Relaxed structures from a DFT study of the aqueous equilibrium [Ni(C3H2O4)(H2O)4] + C3H2O4²⁻ ⇌ [Ni(C3H2O4)2(H2O)2]²⁻ + 2 H2O; ligand, in any protonation state: malonate

They can include metastable forms and fragments. Learned potentials proposed many of the starting structures.

A dissolved species (6 C, 10 H, 1 Ni and 11 O atoms, charge -2, triplet), relaxed in B3LYP-D4 in a continuum of water:
28
pbc="F F F"
Ni -1.032 -0.179 -0.325
O 2.639 1.977 3.669
C 1.779 1.337 3.017
O 0.582 1.717 2.841
C 2.236 -0.004 2.404
C 1.112 -0.71 1.676
O 0.872 -0.324 0.487
O 0.442 -1.585 2.287
H 3.061 0.216 1.709
H 2.63 -0.631 3.217
O -0.514 1.424 -1.467
C 0.253 1.371 -2.488
O 0.465 2.351 -3.234
C 0.969 0.052 -2.79
C 0.07 -1.183 -2.876
O -0.714 -1.431 -1.896
O 0.153 -1.915 -3.885
H 1.547 0.151 -3.714
H 1.671 -0.125 -1.957
O -3.055 0.116 -0.982
O -1.503 1.075 1.315
O -1.711 -1.815 0.835
H -3.654 -0.512 -0.547
H -3.139 -0.076 -1.93
H -0.693 1.287 1.865
H -1.841 1.931 1.013
H -0.923 -1.893 1.456
H -1.703 -2.621 0.296

A dissolved species (6 C, 8 H, 1 Ni and 10 O atoms, charge -2, triplet), relaxed in B3LYP-D4 in a continuum of water:
25
pbc="F F F"
Ni 0.19 0.132 -0.802
O -2.892 2.777 3.232
C -2.197 2.256 2.328
O -1.271 2.847 1.694
C -2.515 0.782 1.977
C -1.591 0.281 0.903
O -1.875 0.471 -0.32
O -0.464 -0.216 1.214
H -3.562 0.733 1.644
H -2.41 0.184 2.894
O -0.111 -1.756 -1.467
C 0.675 -2.73 -1.202
O 0.537 -3.87 -1.691
C 1.821 -2.483 -0.217
C 2.729 -1.301 -0.562
O 2.184 -0.157 -0.747
O 3.962 -1.485 -0.626
H 1.359 -2.258 0.76
H 2.422 -3.392 -0.114
O 0.168 0.757 -2.821
O 0.453 2.162 -0.251
H 1.342 2.31 0.107
H 0.456 0.047 -3.417
H -0.179 2.412 0.483
H 0.768 1.499 -3

A dissolved species (6 C, 6 H, 1 Ni and 9 O atoms, charge -2, triplet), relaxed in B3LYP-D4 in a continuum of water:
22
pbc="F F F"
Ni -0.723 -0.267 -0.631
O 0.969 -1.164 -0.067
C 2.131 -0.702 -0.345
O 3.184 -1.307 -0.062
C 2.225 0.669 -1.02
C 1.393 0.845 -2.293
O 0.147 0.551 -2.247
O 1.948 1.29 -3.317
H 3.274 0.9 -1.232
H 1.847 1.406 -0.292
O -1.992 -1.044 0.712
C -2.02 -0.708 1.949
O -2.852 -1.164 2.758
C -0.962 0.278 2.448
C -0.855 1.571 1.639
O -0.698 1.474 0.371
O -0.9 2.664 2.236
H -1.142 0.513 3.502
H 0.013 -0.232 2.367
O -1.354 -1.822 -1.92
H -1.405 -1.56 -2.853
H -2.225 -2.193 -1.704

A dissolved species (6 C, 10 H, 1 Ni and 11 O atoms, charge -2, triplet), relaxed in B3LYP-D4 in a continuum of water:
28
pbc="F F F"
Ni 0.119 0.137 -0.438
O 1.089 -1.549 2.55
C 0.02 -2.108 2.975
O -0.062 -3.321 3.268
C -1.216 -1.217 3.152
C -1.52 -0.369 1.922
O -1.226 -0.877 0.79
O -2.028 0.771 2.063
H -1.058 -0.555 4.016
H -2.098 -1.84 3.368
O -0.76 -0.586 -2.115
C -0.654 -0.059 -3.275
O -1.107 -0.59 -4.31
C 0.032 1.305 -3.393
C 1.418 1.411 -2.753
O 1.552 1.046 -1.534
O 2.358 1.874 -3.432
H -0.614 2.031 -2.87
H 0.091 1.597 -4.446
O 1.296 -1.655 -0.256
O -1.18 1.811 -0.282
O 1.114 0.8 1.338
H 2.213 -1.513 -0.539
H 1.345 -1.813 0.715
H -0.699 2.642 -0.15
H -1.62 1.609 0.588
H 2.031 1.035 1.131
H 1.165 -0.017 1.917

A dissolved species (6 C, 8 H, 1 Ni and 10 O atoms, charge -2, triplet), relaxed in B3LYP-D4 in a continuum of water:
25
pbc="F F F"
Ni 0.421 0.666 0.262
O -1.534 0.324 -0.228
C -2.33 -0.406 0.454
O -3.537 -0.557 0.164
C -1.768 -1.152 1.666
C -1.001 -0.287 2.67
O -0.041 0.435 2.235
O -1.327 -0.339 3.876
H -2.576 -1.684 2.179
H -1.053 -1.895 1.276
O 0.966 1.09 -1.66
C 1.017 0.229 -2.603
O 1.426 0.499 -3.752
C 0.524 -1.191 -2.315
C 1.14 -1.866 -1.087
O 1.092 -1.249 0.03
O 1.643 -3.003 -1.219
H 0.679 -1.82 -3.198
H -0.56 -1.117 -2.125
O -0.03 2.764 0.506
O 2.436 1.179 0.869
H -0.197 3.182 -0.354
H 2.465 2.063 1.27
H 2.997 1.25 0.08
H -0.853 2.886 1.006

A dissolved species (6 C, 12 H, 1 Ni and 12 O atoms, charge -2, triplet), relaxed in B3LYP-D4 in a continuum of water:
31
pbc="F F F"
Ni -0.332 0.241 -1.132
O -0.288 -0.986 0.52
C -1.182 -1.842 0.819
O -1.836 -2.51 -0.026
C -1.51 -1.995 2.288
C -2.517 -0.928 2.77
O -2.892 -0.027 1.96
O -2.91 -1.024 3.958
H -1.942 -2.985 2.493
H -0.599 -1.884 2.896
O 0.594 1.812 -0.209
C 1.581 1.991 0.58
O 1.842 3.101 1.097
C 2.515 0.816 0.883
C 3.751 0.89 -0.028
O 4.839 1.275 0.459
O 3.588 0.566 -1.249
H 1.994 -0.132 0.709
H 2.833 0.879 1.93
O 1.385 -0.554 -1.989
O -1.421 -1.194 -2.235
O -0.523 1.572 -2.786
O -2.167 1 -0.387
H 2.245 -0.109 -1.678
H 1.481 -1.492 -1.769
H -2.26 -0.826 -2.553
H -1.664 -1.821 -1.486
H -0.055 1.243 -3.571
H -0.073 2.402 -2.557
H -2.078 1.946 -0.195
H -2.399 0.576 0.489

A dissolved species (6 C, 8 H, 1 Ni and 10 O atoms, charge -2, triplet), relaxed in B3LYP-D4 in a continuum of water:
25
pbc="F F F"
Ni 0.203 0.256 0.451
O 1.393 1.584 -0.537
C 2.183 1.295 -1.498
O 2.987 2.115 -1.991
C 2.117 -0.114 -2.093
C 2.241 -1.264 -1.09
O 1.46 -1.275 -0.08
O 3.082 -2.162 -1.314
H 1.124 -0.212 -2.564
H 2.881 -0.22 -2.87
O -1.054 -0.055 -1.128
C -2.247 -0.501 -1.056
O -2.92 -0.816 -2.063
C -2.909 -0.619 0.32
C -2.114 -1.35 1.404
O -0.901 -1.005 1.61
O -2.693 -2.235 2.069
H -3.064 0.411 0.683
H -3.893 -1.088 0.212
O -0.947 1.954 1.11
O 1.452 0.586 2.192
H -0.366 2.675 1.401
H 1.126 0.04 2.926
H -1.491 1.741 1.885
H 2.35 0.258 2.022

A dissolved species (6 C, 8 H, 1 Ni and 10 O atoms, charge -2, triplet), relaxed in B3LYP-D4 in a continuum of water:
25
pbc="F F F"
Ni 0.229 -0.436 -0.719
O -1.595 -1.339 -0.864
C -2.66 -0.906 -0.305
O -3.781 -1.434 -0.471
C -2.548 0.297 0.634
C -1.847 1.526 0.052
O -0.695 1.371 -0.477
O -2.415 2.636 0.139
H -1.946 -0.031 1.498
H -3.544 0.577 0.993
O 2.103 0.374 -0.744
C 2.674 0.901 0.27
O 3.848 1.328 0.248
C 1.868 1.04 1.564
C 1.203 -0.244 2.068
O 0.466 -0.9 1.258
O 1.387 -0.586 3.256
H 1.055 1.755 1.355
H 2.504 1.459 2.351
O 1.138 -2.339 -1.197
O 0.158 -0.143 -2.857
H 1.584 -2.686 -0.407
H -0.586 0.432 -3.099
H 0.449 -2.993 -1.396
H 0.948 0.341 -3.15

A dissolved species (6 C, 8 H, 1 Ni and 10 O atoms, charge -2, triplet), relaxed in B3LYP-D4 in a continuum of water:
25
pbc="F F F"
Ni -0.03 -0.854 0.085
O -0.861 -1.876 -3.806
C -0.892 -1.384 -2.659
O 0.054 -1.535 -1.81
C -2.099 -0.536 -2.252
C -2.774 -0.945 -0.94
O -2.045 -1.038 0.108
O -4.006 -1.147 -0.934
H -1.732 0.496 -2.113
H -2.837 -0.533 -3.061
O 2.932 3.611 2.098
C 2.339 2.592 1.672
O 2.911 1.558 1.215
C 0.791 2.625 1.724
C 0.214 1.367 1.139
O 0.052 0.34 1.869
O 0.008 1.284 -0.112
H 0.492 2.738 2.776
H 0.45 3.508 1.165
O 0.099 -2.801 0.904
O 2.086 -0.777 0.178
H 0.73 -2.866 1.64
H -0.752 -3.087 1.272
H 2.478 -0.842 -0.706
H 2.393 0.1 0.548

A dissolved species (6 C, 12 H, 1 Ni and 12 O atoms, charge -2, triplet), relaxed in B3LYP-D4 in a continuum of water:
31
pbc="F F F"
Ni 0.203 -0.423 -0.292
O -2.762 2.021 -1.452
C -2.455 2.619 -2.527
O -3.028 3.65 -2.956
C -1.298 2.065 -3.389
C -0.748 0.77 -2.835
O 0.109 0.867 -1.896
O -1.196 -0.323 -3.274
H -0.512 2.835 -3.413
H -1.675 1.926 -4.412
O 1.044 0.672 3.486
C 1.018 -0.329 4.263
O 0.969 -0.256 5.515
C 1.044 -1.75 3.657
C 1.257 -1.725 2.159
O 0.224 -1.552 1.434
O 2.431 -1.814 1.709
H 1.84 -2.319 4.156
H 0.079 -2.222 3.897
O 0.84 1.203 0.888
O -0.519 -2.04 -1.432
O -1.787 0.121 0.137
O 2.182 -0.971 -0.743
H 2.743 -0.196 -0.901
H 0.207 -2.624 -1.7
H 0.937 0.948 1.851
H -2.126 0.809 -0.506
H 1.709 1.536 0.617
H -0.786 -1.532 -2.258
H -2.396 -0.629 0.061
H 2.452 -1.333 0.157

A dissolved species (6 C, 10 H, 1 Ni and 11 O atoms, charge -2, triplet), relaxed in B3LYP-D4 in a continuum of water:
28
pbc="F F F"
Ni 0.171 0.47 -0.719
O -1.488 -0.648 -1.157
C -2.278 -1.428 -0.528
O -3.325 -1.887 -1.036
C -1.916 -1.859 0.897
C -1.254 -3.246 0.864
O -0.046 -3.299 0.464
O -1.928 -4.246 1.206
H -1.224 -1.135 1.343
H -2.836 -1.911 1.492
O -0.524 1.195 1.046
C 0.186 1.761 1.944
O -0.303 2.276 2.973
C 1.707 1.779 1.774
C 2.231 2.268 0.422
O 1.766 1.732 -0.641
O 3.115 3.151 0.409
H 2.157 2.372 2.577
H 2.046 0.735 1.885
O -0.883 2.07 -1.719
O 0.897 -0.195 -2.63
O 1.259 -1.082 0.16
H -0.265 2.685 -2.145
H -1.443 1.736 -2.439
H 1.233 0.532 -3.178
H 0.167 -0.58 -3.142
H 2.038 -1.294 -0.375
H 0.743 -1.951 0.252

A dissolved species (6 C, 6 H, 1 Ni and 9 O atoms, charge -2, triplet), relaxed in B3LYP-D4 in a continuum of water:
22
pbc="F F F"
Ni -0.212 -0.934 -0.276
O -1.773 -0.539 -1.471
C -2.515 0.502 -1.361
O -3.516 0.701 -2.076
C -2.124 1.552 -0.32
C -1.915 1.009 1.095
O -1.111 0.021 1.246
O -2.507 1.554 2.046
H -1.16 1.981 -0.643
H -2.871 2.353 -0.303
O 1.106 0.404 -0.955
C 2.096 0.823 -0.257
O 2.962 1.597 -0.711
C 2.196 0.378 1.204
C 2.125 -1.132 1.448
O 1.142 -1.78 0.943
O 3.007 -1.67 2.147
H 1.334 0.822 1.729
H 3.114 0.778 1.646
O 0.306 -2.429 -1.677
H 0.758 -3.191 -1.279
H -0.443 -2.798 -2.173

A dissolved species (6 C, 12 H, 1 Ni and 12 O atoms, charge -2, triplet), relaxed in B3LYP-D4 in a continuum of water:
31
pbc="F F F"
Ni 0.756 0.309 0.294
O -0.308 -2.622 -4.685
C 0.099 -2.041 -3.651
O 0.02 -2.519 -2.479
C 0.726 -0.643 -3.848
C 1.361 -0.121 -2.578
O 0.594 0.475 -1.754
O 2.583 -0.35 -2.369
H 1.468 -0.713 -4.657
H -0.08 0.03 -4.176
O -1.53 -0.192 3.545
C -2.743 0.074 3.291
O -3.711 -0.269 4.013
C -3.087 0.868 2.011
C -1.848 1.339 1.282
O -1.291 0.505 0.498
O -1.399 2.493 1.524
H -3.72 1.719 2.3
H -3.679 0.202 1.365
O 2.845 0.097 0.182
O 0.841 -0.024 2.369
O 1.003 2.387 0.521
O 0.455 -1.764 0.032
H 3.157 -0.701 0.637
H 2.925 -0.096 -0.803
H -0.075 -0.045 2.777
H 1.317 0.678 2.837
H 0.111 2.608 0.932
H 1.67 2.608 1.189
H 0.329 -2.003 -0.933
H 1.211 -2.29 0.333

A dissolved species (6 C, 4 H, 1 Ni and 8 O atoms, charge -2, singlet), relaxed in B3LYP-D4 in a continuum of water:
19
pbc="F F F"
Ni -0.498 0.465 -0.01
O -1.816 -0.87 -0.055
C -1.97 -1.787 0.84
O -2.862 -2.644 0.756
C -0.997 -1.808 2.009
C -0.762 -0.446 2.648
O -0.531 0.553 1.865
O -0.777 -0.326 3.882
H -1.327 -2.529 2.764
H -0.023 -2.147 1.61
O -0.547 0.452 -1.886
C 0.451 0.735 -2.654
O 0.359 0.71 -3.89
C 1.779 1.08 -1.993
C 1.662 2.075 -0.847
O 0.742 1.873 0.034
O 2.45 3.03 -0.769
H 2.177 0.142 -1.564
H 2.491 1.444 -2.741

A dissolved species (6 C, 6 H, 1 Ni and 9 O atoms, charge -2, singlet), relaxed in B3LYP-D4 in a continuum of water:
22
pbc="F F F"
Ni -0.197 -0.847 -0.744
O 1.499 -1.518 -0.346
C 2.603 -0.93 -0.672
O 3.709 -1.405 -0.38
C 2.509 0.397 -1.413
C 1.525 0.397 -2.574
O 0.354 -0.111 -2.366
O 1.843 0.887 -3.665
H 3.501 0.708 -1.758
H 2.146 1.145 -0.685
O -0.851 -1.691 0.807
C -1.089 -1.134 1.946
O -1.46 -1.795 2.93
C -0.95 0.38 2.075
C -2.328 1.063 1.974
O -2.987 0.888 0.895
O -2.73 1.747 2.938
H -0.5 0.614 3.046
H -0.308 0.78 1.275
O -1.96 -0.231 -1.13
H -1.938 0.424 -1.847
H -2.391 0.232 -0.307

A dissolved species (6 C, 4 H, 1 Ni and 8 O atoms, charge -2, singlet), relaxed in B3LYP-D4 in a continuum of water:
19
pbc="F F F"
Ni 0 0 0
O -1.417 0.861 -0.88
C -2.552 1.159 -0.344
O -3.456 1.716 -0.983
C -2.749 0.83 1.129
C -2.309 -0.574 1.52
O -3.031 -1.272 2.247
O -1.165 -0.988 1.091
H -3.793 0.993 1.417
H -2.119 1.534 1.702
O 3.453 -1.723 0.98
C 2.551 -1.162 0.342
O 1.416 -0.863 0.879
C 2.749 -0.83 -1.131
C 2.311 0.576 -1.517
O 1.164 0.988 -1.091
O 3.036 1.279 -2.236
H 3.793 -0.993 -1.419
H 2.118 -1.531 -1.705

A dissolved species (6 C, 4 H, 1 Ni and 8 O atoms, charge -2, singlet), relaxed in B3LYP-D4 in a continuum of water:
19
pbc="F F F"
Ni 0.172 -0.339 -0.544
O -1.288 -1.5 -0.342
C -2.528 -1.144 -0.336
O -3.447 -1.965 -0.207
C -2.841 0.34 -0.464
C -2.066 1.05 -1.565
O -0.797 0.83 -1.646
O -2.649 1.829 -2.333
H -2.546 0.813 0.491
H -3.917 0.49 -0.601
O 1.66 0.767 -0.833
C 2.637 0.929 -0.006
O 3.599 1.668 -0.261
C 2.566 0.2 1.328
C 2.177 -1.267 1.215
O 1.172 -1.568 0.464
O 2.805 -2.128 1.85
H 1.777 0.695 1.922
H 3.514 0.301 1.866

A dissolved species (6 C, 6 H, 1 Ni and 9 O atoms, charge -2, singlet), relaxed in B3LYP-D4 in a continuum of water:
22
pbc="F F F"
Ni 0.846 -0.325 0.068
O 0.54 -1.835 1.115
C 0.776 -1.902 2.384
O 0.56 -2.933 3.035
C 1.306 -0.654 3.077
C 2.447 0.039 2.346
O 2.324 0.221 1.073
O 3.443 0.429 2.971
H 0.47 0.067 3.119
H 1.605 -0.892 4.104
O -0.546 -0.806 -1.099
C -1.641 -0.12 -1.026
O -2.036 0.457 0
C -2.382 0.026 -2.337
C -1.801 1.181 -3.182
O -2.462 1.531 -4.187
O -0.699 1.708 -2.831
H -3.448 0.224 -2.165
H -2.29 -0.893 -2.937
O 1.172 1.149 -1.117
H 0.405 1.356 -1.751
H 1.411 1.971 -0.66

A dissolved species (6 C, 6 H, 1 Ni and 9 O atoms, charge -2, singlet), relaxed in B3LYP-D4 in a continuum of water:
22
pbc="F F F"
Ni -0.576 -0.307 0.419
O -1.193 1.138 1.421
C -2.374 1.651 1.31
O -2.733 2.618 1.995
C -3.32 1.049 0.28
C -3.378 -0.472 0.288
O -2.257 -1.115 0.328
O -4.468 -1.056 0.232
H -2.943 1.349 -0.714
H -4.326 1.465 0.403
O 1.321 1.144 -1.47
C 1.846 0.679 -0.446
O 1.188 0.306 0.605
C 3.333 0.412 -0.374
C 3.662 -1.072 -0.65
O 4.876 -1.372 -0.72
O 2.71 -1.902 -0.789
H 3.715 0.648 0.631
H 3.877 1.028 -1.103
O 0.12 -1.758 -0.63
H -0.213 -2.628 -0.358
H 1.135 -1.806 -0.657

A dissolved species with 12 outer waters (6 C, 32 H, 1 Ni and 22 O atoms, charge -2, triplet), relaxed in B3LYP-D4 in a continuum of water:
61
pbc="F F F"
Ni 0.628 0.459 -0.015
O -1.29 0.281 -0.761
C -2.216 -0.441 -0.278
O -3.396 -0.422 -0.714
C -1.89 -1.413 0.847
C -1.092 -0.871 2.025
O -0.179 -0.012 1.822
O -1.341 -1.329 3.169
H -2.807 -1.884 1.214
H -1.263 -2.206 0.404
O 1.407 0.891 -1.869
C 1.472 0.068 -2.844
O 2.064 0.339 -3.912
C 0.774 -1.281 -2.701
C 1.149 -2.092 -1.46
O 1.088 -1.512 -0.32
O 1.468 -3.289 -1.598
H 0.947 -1.885 -3.597
H -0.306 -1.072 -2.626
O 0.378 2.519 0.275
O 2.554 0.797 0.882
H -0.184 3.022 -0.366
H 3.02 1.437 0.297
H 3.157 0.012 0.953
H 0.169 2.85 1.179
O -1.668 1.707 -3.059
H -2.644 1.632 -3.138
H -1.48 1.139 -2.272
O 3.507 2.439 -1.152
H 2.737 1.994 -1.585
H 3.233 3.362 -1.04
O 2.255 -1.374 -6.029
H 2.178 -0.763 -5.253
H 2.768 -0.878 -6.683
O 1.17 -1.72 4.298
H 1.566 -0.83 4.254
H 0.236 -1.565 4.022
O 4.189 -1.361 1.182
H 4.796 -1.236 1.927
H 3.494 -1.989 1.512
O 1.549 1.128 3.51
H 0.812 0.662 3.039
H 2.203 1.188 2.785
O -4.385 1.107 -2.74
H -4.033 0.572 -1.982
H -4.882 1.829 -2.327
O -1.077 3.897 -1.577
H -1.31 3.165 -2.208
H -0.481 4.479 -2.072
O -3.329 -3.148 3.675
H -2.611 -2.496 3.479
H -3.138 -3.46 4.571
O 2.035 -2.86 1.865
H 1.698 -2.451 2.694
H 1.571 -2.406 1.119
O 0.02 3.353 2.878
H 0.629 2.665 3.239
H 0.464 4.198 3.045
O -5.466 -1.888 0.324
H -4.709 -1.37 -0.044
H -6.209 -1.685 -0.263

A dissolved species with 12 outer waters (6 C, 32 H, 1 Ni and 22 O atoms, charge -2, triplet), relaxed in B3LYP-D4 in a continuum of water:
61
pbc="F F F"
Ni 0.223 0.553 0.297
O -1.753 0.434 -0.267
C -2.592 -0.414 0.188
O -3.73 -0.579 -0.307
C -2.191 -1.313 1.355
C -1.346 -0.703 2.466
O -0.375 0.053 2.18
O -1.627 -1.012 3.659
H -3.09 -1.773 1.778
H -1.581 -2.124 0.92
O 0.849 1.029 -1.604
C 0.775 0.267 -2.627
O 1.273 0.557 -3.737
C 0.008 -1.046 -2.505
C 0.379 -1.941 -1.328
O 0.584 -1.414 -0.191
O 0.437 -3.182 -1.519
H 0.095 -1.61 -3.439
H -1.054 -0.783 -2.367
O -0.082 2.589 0.834
O 2.212 0.692 0.988
H -0.311 3.199 0.08
H 2.602 1.599 0.933
H 2.31 0.393 1.922
H 0.734 2.955 1.208
O 1.995 3.437 -1.804
H 2.414 3.426 -2.693
H 1.601 2.525 -1.74
O -0.627 4.186 -1.282
H -1.182 3.519 -1.751
H 0.282 4.07 -1.64
O -3.817 -0.23 -3.058
H -3.829 -0.36 -2.08
H -3.277 0.575 -3.154
O 0.136 -4.39 -3.955
H 0.197 -5.335 -3.752
H 0.24 -3.939 -3.08
O 2.449 -0.406 3.519
H 3.288 -0.386 4.003
H 1.735 -0.315 4.203
O -3.737 -2.577 4.4
H -2.974 -2.013 4.119
H -3.649 -2.647 5.362
O 0.401 -0.295 5.318
H 0.226 0.606 5.63
H -0.375 -0.521 4.737
O 1.863 -2.645 1.908
H 2.079 -1.921 2.533
H 1.42 -2.195 1.151
O 3.27 3.187 0.592
H 2.874 3.38 -0.295
H 2.945 3.89 1.174
O 2.846 2.702 -4.349
H 2.421 3.154 -5.093
H 2.256 1.931 -4.144
O 0.268 -4.744 0.782
H 0.762 -4.198 1.422
H 0.326 -4.212 -0.046
O -2.286 2.193 -2.259
H -3.156 2.579 -2.073
H -2.137 1.543 -1.523

A dissolved species (3 C, 12 H, 1 Ni and 9 O atoms, triplet), relaxed in B3LYP-D4 in a continuum of water:
25
pbc="F F F"
Ni 0.731 0.584 -0.668
O -0.667 0.794 0.823
C -1.794 0.21 0.666
O -2.548 0.412 -0.317
C -2.191 -0.786 1.745
C -1.002 -1.596 2.282
O -0.177 -2.073 1.429
O -0.907 -1.774 3.516
H -2.662 -0.233 2.572
H -2.942 -1.484 1.343
O 2.162 0.374 -2.179
O 1.562 2.465 -0.269
O 0.084 -1.367 -1.08
O -0.672 1.408 -1.98
O 1.937 -0.282 0.827
H -0.73 -1.407 -1.606
H 1.675 2.624 0.682
H -1.519 1.138 -1.53
H 2.411 -0.548 -2.354
H 2.713 -0.752 0.483
H -0.14 -1.752 -0.177
H 0.998 3.191 -0.581
H 2.997 0.838 -2.003
H -0.687 0.993 -2.857
H 1.368 -0.976 1.234

A dissolved species (3 C, 10 H, 1 Ni and 8 O atoms, triplet), relaxed in B3LYP-D4 in a continuum of water:
22
pbc="F F F"
Ni -0.351 0.064 0.58
O 1.39 0.876 -0.018
C 1.913 0.735 -1.179
O 2.925 1.364 -1.545
C 1.297 -0.283 -2.142
C -0.218 -0.206 -2.349
O -0.976 -0.164 -1.319
O -0.66 -0.224 -3.516
H 1.505 -1.282 -1.721
H 1.8 -0.216 -3.112
O -1.207 2.014 0.631
O -2.159 -0.786 1.274
O 0.128 0.387 2.617
O 0.457 -1.893 0.681
H 0.465 -0.409 3.059
H -2.79 -0.928 0.55
H -1.349 2.343 -0.272
H 0.298 -2.333 1.532
H 0.833 1.047 2.719
H -2.087 2.026 1.041
H -2.634 -0.237 1.919
H 1.421 -1.897 0.569

A dissolved species (3 C, 12 H, 1 Ni and 9 O atoms, triplet), relaxed in B3LYP-D4 in a continuum of water:
25
pbc="F F F"
Ni -0.718 -0.128 -0.881
O 1.001 0.775 -0.22
C 1.855 0.05 0.397
O 2.334 -1.01 -0.073
C 2.263 0.53 1.78
C 1.08 1.002 2.642
O 1.274 1.949 3.436
O -0.032 0.383 2.532
H 2.975 1.362 1.665
H 2.783 -0.276 2.319
O -2.498 -0.968 -1.595
O -0.752 -1.42 0.77
O -1.689 1.259 0.384
O -0.827 1.197 -2.496
O 0.434 -1.561 -1.89
H 0.647 -1.303 -2.801
H -0.944 0.761 -3.356
H -2.619 1.047 0.564
H -3.241 -0.345 -1.658
H -0.407 -0.858 1.531
H -0.143 -2.169 0.688
H -2.817 -1.685 -1.022
H -1.227 1.161 1.248
H 1.284 -1.474 -1.375
H -0.015 1.723 -2.587

A dissolved species with 12 outer waters (3 C, 34 H, 1 Ni and 20 O atoms, triplet), relaxed in B3LYP-D4 in a continuum of water:
58
pbc="F F F"
Ni -0.811 -0.159 -0.082
O 0.408 1.283 -0.764
C 1.269 1.934 -0.105
O 2.165 2.618 -0.672
C 1.215 1.908 1.418
C 1.163 0.518 2.048
O 0.403 -0.367 1.535
O 1.854 0.297 3.069
H 0.28 2.416 1.711
H 2.054 2.471 1.838
O -2.045 -1.708 0.612
O -2.061 1.22 0.919
O -2.083 0.013 -1.772
O 0.33 -1.583 -1.193
H -1.802 -2.018 1.518
H 0.889 -1.151 -1.885
H -2.043 1.044 1.899
H -1.808 0.76 -2.377
H -2.1 -0.815 -2.287
H -2.988 1.049 0.628
H 0.947 -2.053 -0.573
H -2.053 -2.477 0.015
O -1.774 3.541 -0.643
H -1.841 2.79 -0.012
H -2.601 4.034 -0.533
O 1.883 -0.386 -3.091
H 2.035 -0.837 -3.935
H 1.669 0.554 -3.315
O 1.781 -2.662 0.82
H 2.687 -2.272 0.76
H 1.278 -1.987 1.324
O 1.132 -2.137 4.09
H 1.436 -1.262 3.726
H 1.636 -2.795 3.588
O -1.963 0.557 3.526
H -2.789 0.701 4.012
H -1.846 -0.422 3.494
O 1.406 2.306 -3.325
H 1.737 2.513 -2.412
H 1.919 2.858 -3.934
O -1.901 -2.868 -2.049
H -1.828 -3.638 -2.631
H -0.976 -2.583 -1.861
O -1.457 -2.157 3.241
H -0.514 -2.218 3.55
H -1.955 -2.797 3.771
O 3.945 0.417 -1.371
H 3.305 0.033 -2.011
H 3.507 1.242 -1.083
O -1.42 2.249 -3.095
H -0.448 2.291 -3.237
H -1.567 2.781 -2.277
O -4.393 0.703 -0.428
H -4.874 -0.086 -0.135
H -3.713 0.368 -1.056
O 4.21 -1.383 0.666
H 4.132 -0.723 -0.071
H 4.978 -1.928 0.436

A dissolved species (6 C, 8 H, 1 Ni and 10 O atoms, charge -2, triplet), relaxed in B3LYP-D4 in a continuum of water:
25
pbc="F F F"
Ni 0.539 0.299 0.55
O -0.621 -1.381 0.44
C -0.427 -2.335 -0.385
O -1.103 -3.387 -0.385
C 0.666 -2.167 -1.443
C 2.046 -1.784 -0.904
O 2.135 -0.765 -0.139
O 3.035 -2.466 -1.251
H 0.744 -3.082 -2.041
H 0.344 -1.345 -2.103
O 0.055 1.064 -1.283
C -1.111 1.468 -1.609
O -1.37 1.988 -2.716
C -2.252 1.278 -0.605
C -1.986 1.816 0.803
O -0.923 1.438 1.404
O -2.828 2.581 1.32
H -2.406 0.191 -0.505
H -3.169 1.724 -1.003
O 1.864 1.986 0.815
O 1.121 -0.3 2.548
H 1.078 -1.266 2.634
H 2.667 1.752 1.307
H 0.474 0.033 3.192
H 1.428 2.661 1.36

A dissolved species (6 C, 12 H, 1 Ni and 12 O atoms, charge -2, triplet), relaxed in B3LYP-D4 in a continuum of water:
31
pbc="F F F"
Ni -0.214 -0.462 -0.044
O 1.679 -1.233 0.243
C 2.079 -1.752 1.335
O 1.344 -2.415 2.115
C 3.513 -1.48 1.734
C 3.666 -0.123 2.455
O 4.803 0.141 2.915
O 2.659 0.643 2.543
H 3.889 -2.266 2.405
H 4.158 -1.451 0.842
O -1.068 2.825 -2.198
C -2.311 3.075 -2.168
O -2.824 4.17 -2.502
C -3.284 1.977 -1.687
C -2.58 0.66 -1.444
O -2.014 0.511 -0.313
O -2.534 -0.188 -2.377
H -3.748 2.337 -0.756
H -4.073 1.866 -2.445
O 0.201 0.856 1.546
O -1.062 -1.814 1.327
O -0.57 -1.745 -1.674
O 0.622 0.949 -1.364
H -0.213 -2.205 1.703
H -0.401 0.731 2.295
H 0.981 0.538 -2.165
H -0.849 -2.63 -1.393
H -0.058 1.611 -1.681
H -1.523 -2.544 0.886
H -1.39 -1.297 -2.047
H 1.122 0.715 1.912

A dissolved species (6 C, 10 H, 1 Ni and 11 O atoms, charge -2, triplet), relaxed in B3LYP-D4 in a continuum of water:
28
pbc="F F F"
Ni 1.066 -0.084 0.31
O 0.957 -1.296 1.94
C 0.211 -1.084 2.956
O 0.238 -1.795 3.982
C -0.785 0.077 2.894
C -0.196 1.435 2.507
O 0.494 1.512 1.434
O -0.434 2.421 3.237
H -1.308 0.162 3.852
H -1.523 -0.181 2.116
O -3.075 1.495 -3.526
C -2.125 1.008 -2.866
O -0.984 1.549 -2.745
C -2.396 -0.339 -2.161
C -1.156 -0.895 -1.494
O -0.871 -0.436 -0.343
O -0.447 -1.727 -2.124
H -2.789 -1.041 -2.909
H -3.182 -0.16 -1.411
O 3.099 0.376 0.842
O 1.267 1.183 -1.376
O 1.831 -1.668 -0.858
H 3.134 1.244 1.276
H 0.405 1.265 -1.879
H 1.972 -2.455 -0.308
H 3.684 0.458 0.072
H 1.905 0.835 -2.017
H 1.007 -1.858 -1.404

A dissolved species (6 C, 10 H, 1 Ni and 11 O atoms, charge -2, triplet), relaxed in B3LYP-D4 in a continuum of water:
28
pbc="F F F"
Ni 0.099 -0.52 -0.319
O 0.365 1.432 -1.152
C -0.716 1.27 -1.798
O -1.482 0.301 -1.498
C -1.01 2.115 -3.004
C -0.4 1.479 -4.278
O 0.263 0.405 -4.164
O -0.606 2.084 -5.357
H -2.094 2.212 -3.158
H -0.58 3.121 -2.889
O 1.548 0.785 5.195
C 1.187 0.314 4.089
O 1.981 -0.124 3.202
C -0.332 0.285 3.815
C -0.662 -0.439 2.528
O -0.594 0.242 1.453
O -0.924 -1.671 2.571
H -0.824 -0.197 4.672
H -0.674 1.33 3.763
O -0.586 -2.438 0.112
O 1.917 -0.815 0.646
O 0.945 -1.208 -2.13
H -0.831 -2.303 1.081
H -1.415 -2.637 -0.351
H 1.883 -0.576 1.619
H 2.237 -1.729 0.605
H 0.676 -0.619 -2.892
H 0.631 -2.096 -2.36
